Relaxed structures from a DFT study of SF6 adsorbed on 4H-SiC(0001), with one H on each top Si atom

They can include metastable forms and reference structures, such as a clean host or a free molecule. Learned potentials proposed many of the starting structures, and made any amorphous part.

A slab (C48F6H24SSi48), relaxed in r2SCAN+rVV10 with the first 36 atoms held:
127
Lattice="10.6518 0 0 -5.3259 9.2248 0 0 0 32" pbc="T T F"
H 0 0 5
H 5.326 0 5
H 2.663 1.537 5
H 7.989 1.537 5
H 0 3.075 5
H 5.326 3.075 5
H -2.663 4.612 5
H 2.663 4.612 5
H 0 6.15 5
H 5.326 6.15 5
H -2.663 7.687 5
H 2.663 7.687 5
C 0 0 6.098
C 5.326 0 6.098
C 2.663 1.537 6.098
C 7.989 1.537 6.098
C 0 3.075 6.098
C 5.326 3.075 6.098
C -2.663 4.612 6.098
C 2.663 4.612 6.098
C 0 6.15 6.098
C 5.326 6.15 6.098
C -2.663 7.687 6.098
C 2.663 7.687 6.098
Si 3.551 0 6.729
Si 8.877 0 6.729
Si 0.888 1.537 6.729
Si 6.213 1.537 6.729
Si -1.775 3.075 6.729
Si 3.551 3.075 6.729
Si 0.888 4.612 6.729
Si 6.213 4.612 6.729
Si -1.775 6.15 6.729
Si 3.551 6.15 6.729
Si -4.438 7.687 6.729
Si 0.888 7.687 6.729
C 3.551 0 8.617
C 8.877 0 8.617
C 0.888 1.538 8.617
C 6.214 1.538 8.617
C -1.775 3.075 8.617
C 3.551 3.075 8.617
C 0.888 4.612 8.617
C 6.214 4.612 8.617
C -1.775 6.15 8.617
C 3.551 6.15 8.617
C -4.438 7.687 8.617
C 0.888 7.687 8.617
Si 0 0 9.246
Si 5.326 0 9.246
Si 2.663 1.538 9.246
Si 7.989 1.538 9.246
Si 0 3.075 9.246
Si 5.326 3.075 9.246
Si -2.663 4.613 9.246
Si 2.663 4.612 9.246
Si 0 6.15 9.246
Si 5.326 6.15 9.246
Si -2.663 7.688 9.246
Si 2.663 7.688 9.246
C 0.001 0.001 11.129
C 5.326 0 11.129
C 2.663 1.538 11.129
C 7.989 1.538 11.129
C 0 3.075 11.13
C 5.326 3.076 11.129
C -2.663 4.613 11.129
C 2.663 4.613 11.129
C 0 6.15 11.129
C 5.326 6.15 11.129
C -2.663 7.688 11.129
C 2.663 7.688 11.129
Si 1.776 0 11.764
Si 7.101 0 11.763
Si -0.887 1.538 11.764
Si 4.438 1.538 11.763
Si 1.776 3.075 11.764
Si 7.101 3.075 11.764
Si -0.887 4.613 11.764
Si 4.439 4.613 11.764
Si -3.55 6.15 11.764
Si 1.776 6.15 11.764
Si -0.887 7.688 11.763
Si 4.439 7.688 11.763
C 1.776 0.001 13.657
C 7.101 0.001 13.655
C -0.887 1.538 13.657
C 4.438 1.539 13.654
C 1.776 3.076 13.657
C 7.102 3.076 13.657
C -0.887 4.613 13.656
C 4.439 4.613 13.657
C -3.55 6.151 13.657
C 1.776 6.151 13.656
C -0.887 7.688 13.655
C 4.439 7.688 13.655
Si 0 0 14.273
Si 5.326 0.001 14.27
Si 2.664 1.538 14.273
Si 7.989 1.538 14.273
Si 0 3.076 14.273
Si 5.326 3.075 14.273
Si -2.662 4.613 14.273
Si 2.663 4.614 14.273
Si 0 6.151 14.272
Si 5.326 6.151 14.273
Si -2.662 7.688 14.273
Si 2.664 7.688 14.271
H 0 -0.001 15.764
H 5.323 0.006 15.758
H 2.665 1.538 15.763
H 7.988 1.536 15.764
H 0 3.077 15.764
H 5.326 3.073 15.763
H -2.661 4.614 15.764
H 2.662 4.616 15.764
H -0.001 6.149 15.761
H 5.325 6.152 15.764
H -2.659 7.688 15.764
H 2.67 7.689 15.759
F 1.569 6.692 18.124
F -0.379 7.77 18.125
F 1.53 8.918 18.064
S 0.92 7.818 19.013
F 2.219 7.866 19.9
F 0.272 8.944 19.9
F 0.312 6.72 19.962

A slab (C48F6H24SSi48), relaxed in r2SCAN+rVV10 with the first 36 atoms held:
127
Lattice="10.6518 0 0 -5.3259 9.2248 0 0 0 32" pbc="T T F"
H 0 0 5
H 5.326 0 5
H 2.663 1.537 5
H 7.989 1.537 5
H 0 3.075 5
H 5.326 3.075 5
H -2.663 4.612 5
H 2.663 4.612 5
H 0 6.15 5
H 5.326 6.15 5
H -2.663 7.687 5
H 2.663 7.687 5
C 0 0 6.098
C 5.326 0 6.098
C 2.663 1.537 6.098
C 7.989 1.537 6.098
C 0 3.075 6.098
C 5.326 3.075 6.098
C -2.663 4.612 6.098
C 2.663 4.612 6.098
C 0 6.15 6.098
C 5.326 6.15 6.098
C -2.663 7.687 6.098
C 2.663 7.687 6.098
Si 3.551 0 6.729
Si 8.877 0 6.729
Si 0.888 1.537 6.729
Si 6.213 1.537 6.729
Si -1.775 3.075 6.729
Si 3.551 3.075 6.729
Si 0.888 4.612 6.729
Si 6.213 4.612 6.729
Si -1.775 6.15 6.729
Si 3.551 6.15 6.729
Si -4.438 7.687 6.729
Si 0.888 7.687 6.729
C 3.551 0 8.617
C 8.877 0 8.617
C 0.888 1.537 8.617
C 6.214 1.537 8.617
C -1.775 3.075 8.617
C 3.551 3.075 8.617
C 0.888 4.612 8.617
C 6.214 4.612 8.617
C -1.775 6.15 8.617
C 3.551 6.15 8.617
C -4.438 7.687 8.617
C 0.888 7.687 8.617
Si 0 0 9.246
Si 5.326 0 9.246
Si 2.663 1.537 9.246
Si 7.989 1.537 9.246
Si 0 3.075 9.246
Si 5.326 3.075 9.246
Si -2.663 4.612 9.246
Si 2.663 4.612 9.246
Si 0 6.149 9.246
Si 5.326 6.15 9.246
Si -2.663 7.687 9.246
Si 2.663 7.687 9.246
C 0 0 11.129
C 5.326 0 11.129
C 2.663 1.537 11.129
C 7.989 1.537 11.13
C 0 3.075 11.129
C 5.326 3.075 11.13
C -2.663 4.612 11.13
C 2.663 4.612 11.13
C 0 6.149 11.13
C 5.326 6.15 11.129
C -2.663 7.687 11.129
C 2.663 7.687 11.13
Si 1.775 0 11.764
Si 7.101 0 11.764
Si -0.888 1.537 11.764
Si 4.439 1.537 11.764
Si 1.775 3.075 11.764
Si 7.101 3.075 11.764
Si -0.888 4.612 11.764
Si 4.438 4.612 11.764
Si -3.551 6.149 11.764
Si 1.776 6.15 11.764
Si -0.887 7.687 11.764
Si 4.438 7.687 11.764
C 1.776 0 13.656
C 7.101 0 13.657
C -0.888 1.538 13.655
C 4.439 1.537 13.655
C 1.775 3.075 13.655
C 7.101 3.075 13.657
C -0.887 4.612 13.657
C 4.439 4.612 13.657
C -3.551 6.149 13.655
C 1.775 6.15 13.657
C -0.887 7.687 13.656
C 4.438 7.687 13.656
Si -0.001 0 14.272
Si 5.325 0 14.273
Si 2.664 1.538 14.271
Si 7.989 1.537 14.273
Si 0.001 3.074 14.273
Si 5.326 3.074 14.273
Si -2.663 4.612 14.273
Si 2.663 4.612 14.273
Si 0 6.15 14.273
Si 5.326 6.15 14.273
Si -2.663 7.686 14.272
Si 2.663 7.687 14.273
H 5.323 0 15.764
H 10.647 0 15.761
H 2.666 1.543 15.76
H 7.991 1.537 15.764
H 0.002 3.072 15.764
H 5.325 3.073 15.764
H -2.664 4.614 15.764
H 2.662 4.61 15.764
H -0.001 6.151 15.764
H 5.328 6.152 15.764
H -2.661 7.682 15.761
H 2.665 7.687 15.764
F 3.06 0.034 18.083
F 1.147 1.172 18.104
F -4.208 8.171 18.139
S 1.793 0.065 19.018
F 2.469 1.183 19.895
F -2.886 8.182 19.93
F 0.527 0.096 19.951

A slab (C48F6H24SSi48), relaxed in r2SCAN+rVV10 with the first 36 atoms held:
127
Lattice="10.6518 0 0 -5.3259 9.2248 0 0 0 32" pbc="T T F"
H 0 0 5
H 5.326 0 5
H 2.663 1.537 5
H 7.989 1.537 5
H 0 3.075 5
H 5.326 3.075 5
H -2.663 4.612 5
H 2.663 4.612 5
H 0 6.15 5
H 5.326 6.15 5
H -2.663 7.687 5
H 2.663 7.687 5
C 0 0 6.098
C 5.326 0 6.098
C 2.663 1.537 6.098
C 7.989 1.537 6.098
C 0 3.075 6.098
C 5.326 3.075 6.098
C -2.663 4.612 6.098
C 2.663 4.612 6.098
C 0 6.15 6.098
C 5.326 6.15 6.098
C -2.663 7.687 6.098
C 2.663 7.687 6.098
Si 3.551 0 6.729
Si 8.877 0 6.729
Si 0.888 1.537 6.729
Si 6.213 1.537 6.729
Si -1.775 3.075 6.729
Si 3.551 3.075 6.729
Si 0.888 4.612 6.729
Si 6.213 4.612 6.729
Si -1.775 6.15 6.729
Si 3.551 6.15 6.729
Si -4.438 7.687 6.729
Si 0.888 7.687 6.729
C 3.551 0 8.617
C 8.877 0 8.617
C 0.888 1.537 8.617
C 6.214 1.537 8.617
C -1.775 3.075 8.617
C 3.551 3.075 8.617
C 0.888 4.612 8.617
C 6.213 4.612 8.617
C -1.775 6.15 8.617
C 3.551 6.15 8.617
C -4.438 7.687 8.617
C 0.888 7.687 8.617
Si 0 0 9.246
Si 5.326 0 9.246
Si 2.663 1.537 9.246
Si 7.989 1.537 9.246
Si 0 3.075 9.246
Si 5.326 3.075 9.246
Si -2.663 4.612 9.246
Si 2.663 4.613 9.246
Si 0 6.15 9.246
Si 5.326 6.15 9.246
Si -2.663 7.687 9.246
Si 2.663 7.687 9.246
C 0 0 11.129
C 5.326 0 11.13
C 2.663 1.538 11.129
C 7.989 1.537 11.13
C 0 3.075 11.129
C 5.326 3.075 11.129
C -2.663 4.612 11.129
C 2.663 4.613 11.129
C 0 6.15 11.13
C 5.326 6.15 11.13
C -2.663 7.687 11.129
C 2.663 7.687 11.13
Si 1.775 0 11.763
Si 7.101 0 11.765
Si -0.888 1.538 11.764
Si 4.438 1.538 11.763
Si 1.775 3.075 11.762
Si 7.101 3.075 11.764
Si -0.888 4.612 11.764
Si 4.438 4.612 11.764
Si -3.551 6.15 11.764
Si 1.775 6.15 11.765
Si -0.888 7.687 11.764
Si 4.438 7.688 11.765
C 1.775 0 13.654
C 7.101 0 13.658
C -0.888 1.538 13.657
C 4.438 1.538 13.655
C 1.774 3.076 13.653
C 7.101 3.075 13.656
C -0.888 4.612 13.657
C 4.438 4.613 13.656
C -3.551 6.15 13.656
C 1.775 6.15 13.657
C -0.888 7.688 13.657
C 4.438 7.688 13.657
Si 0.001 0 14.274
Si 5.325 0.001 14.274
Si 2.662 1.538 14.268
Si 7.989 1.538 14.274
Si 0.001 3.075 14.273
Si 5.326 3.075 14.273
Si -2.663 4.612 14.273
Si 2.663 4.611 14.273
Si 5.326 6.15 14.273
Si 0 6.15 14.274
Si -2.663 7.687 14.272
Si 2.663 7.687 14.274
H 0.005 0.002 15.765
H 5.322 0.002 15.765
H 2.655 1.543 15.754
H 7.989 1.538 15.764
H 0.004 3.074 15.764
H 5.328 3.076 15.763
H -2.664 4.613 15.764
H 2.663 4.606 15.764
H 5.326 6.149 15.764
H -0.001 6.151 15.764
H -2.665 7.686 15.762
H 2.663 7.687 15.765
F 2.975 0.104 18.039
F 4.043 2.059 18.058
F 1.843 1.989 18.392
S 3.093 1.299 19.058
F 4.343 0.61 19.72
F 2.143 0.541 20.057
F 3.21 2.494 20.075

A slab (C48F6H24SSi48), relaxed in r2SCAN+rVV10 with the first 36 atoms held:
127
Lattice="10.6518 0 0 -5.3259 9.2248 0 0 0 32" pbc="T T F"
H 0 0 5
H 5.326 0 5
H 2.663 1.537 5
H 7.989 1.537 5
H 0 3.075 5
H 5.326 3.075 5
H -2.663 4.612 5
H 2.663 4.612 5
H 0 6.15 5
H 5.326 6.15 5
H -2.663 7.687 5
H 2.663 7.687 5
C 0 0 6.098
C 5.326 0 6.098
C 2.663 1.537 6.098
C 7.989 1.537 6.098
C 0 3.075 6.098
C 5.326 3.075 6.098
C -2.663 4.612 6.098
C 2.663 4.612 6.098
C 0 6.15 6.098
C 5.326 6.15 6.098
C -2.663 7.687 6.098
C 2.663 7.687 6.098
Si 3.551 0 6.729
Si 8.877 0 6.729
Si 0.888 1.537 6.729
Si 6.213 1.537 6.729
Si -1.775 3.075 6.729
Si 3.551 3.075 6.729
Si 0.888 4.612 6.729
Si 6.213 4.612 6.729
Si -1.775 6.15 6.729
Si 3.551 6.15 6.729
Si -4.438 7.687 6.729
Si 0.888 7.687 6.729
C 3.551 0 8.617
C 8.877 0 8.617
C 0.888 1.537 8.617
C 6.214 1.537 8.617
C -1.775 3.075 8.617
C 3.551 3.075 8.617
C 0.888 4.612 8.617
C 6.214 4.612 8.617
C -1.775 6.15 8.617
C 3.551 6.15 8.617
C -4.438 7.687 8.617
C 0.888 7.687 8.617
Si 0 0 9.246
Si 5.326 0 9.246
Si 2.663 1.537 9.246
Si 7.989 1.537 9.246
Si 0 3.075 9.246
Si 5.326 3.075 9.246
Si -2.663 4.612 9.246
Si 2.663 4.612 9.246
Si 0 6.149 9.246
Si 5.326 6.15 9.246
Si -2.663 7.687 9.246
Si 2.663 7.687 9.246
C 0 -0.001 11.129
C 5.326 0 11.13
C 2.663 1.537 11.129
C 7.989 1.537 11.129
C 0 3.075 11.129
C 5.326 3.075 11.129
C -2.663 4.612 11.129
C 2.663 4.612 11.129
C 0 6.149 11.13
C 5.326 6.149 11.129
C -2.663 7.687 11.129
C 2.663 7.687 11.13
Si 1.775 0 11.763
Si 7.101 0 11.764
Si -0.888 1.537 11.763
Si 4.438 1.537 11.764
Si 1.776 3.075 11.764
Si 7.101 3.074 11.763
Si -0.887 4.612 11.764
Si 4.438 4.612 11.764
Si -3.551 6.15 11.763
Si 1.775 6.149 11.764
Si -0.887 7.687 11.764
Si 4.438 7.687 11.764
C 1.775 0 13.655
C 7.101 0 13.657
C -0.888 1.537 13.655
C 4.438 1.537 13.657
C 1.776 3.075 13.655
C 7.101 3.074 13.654
C -0.888 4.612 13.657
C 4.438 4.612 13.657
C -3.551 6.15 13.655
C 1.775 6.149 13.657
C -0.888 7.687 13.656
C 4.439 7.687 13.657
Si 0 0 14.273
Si 5.326 -0.001 14.274
Si 2.663 1.537 14.273
Si 7.989 1.538 14.273
Si 0.001 3.074 14.272
Si 5.327 3.075 14.273
Si 2.663 4.612 14.273
Si 7.988 4.611 14.27
Si 0 6.149 14.273
Si 5.327 6.149 14.273
Si -2.663 7.688 14.272
Si 2.663 7.687 14.274
H 0.001 0.001 15.763
H 2.662 1.537 15.763
H 7.99 1.542 15.764
H 0.005 3.068 15.761
H 5.329 3.075 15.764
H 2.661 4.611 15.764
H 7.981 4.607 15.757
H 0.001 6.149 15.764
H 5.33 6.149 15.764
H -2.666 7.692 15.761
H 2.663 7.686 15.764
H -0.001 9.223 15.764
F -0.972 4.289 17.965
F -2.049 6.238 17.961
F 7.532 4.375 18.543
S -1.808 5.101 19.024
F -0.496 5.826 19.501
F -1.567 3.964 20.084
F -2.643 5.912 20.081
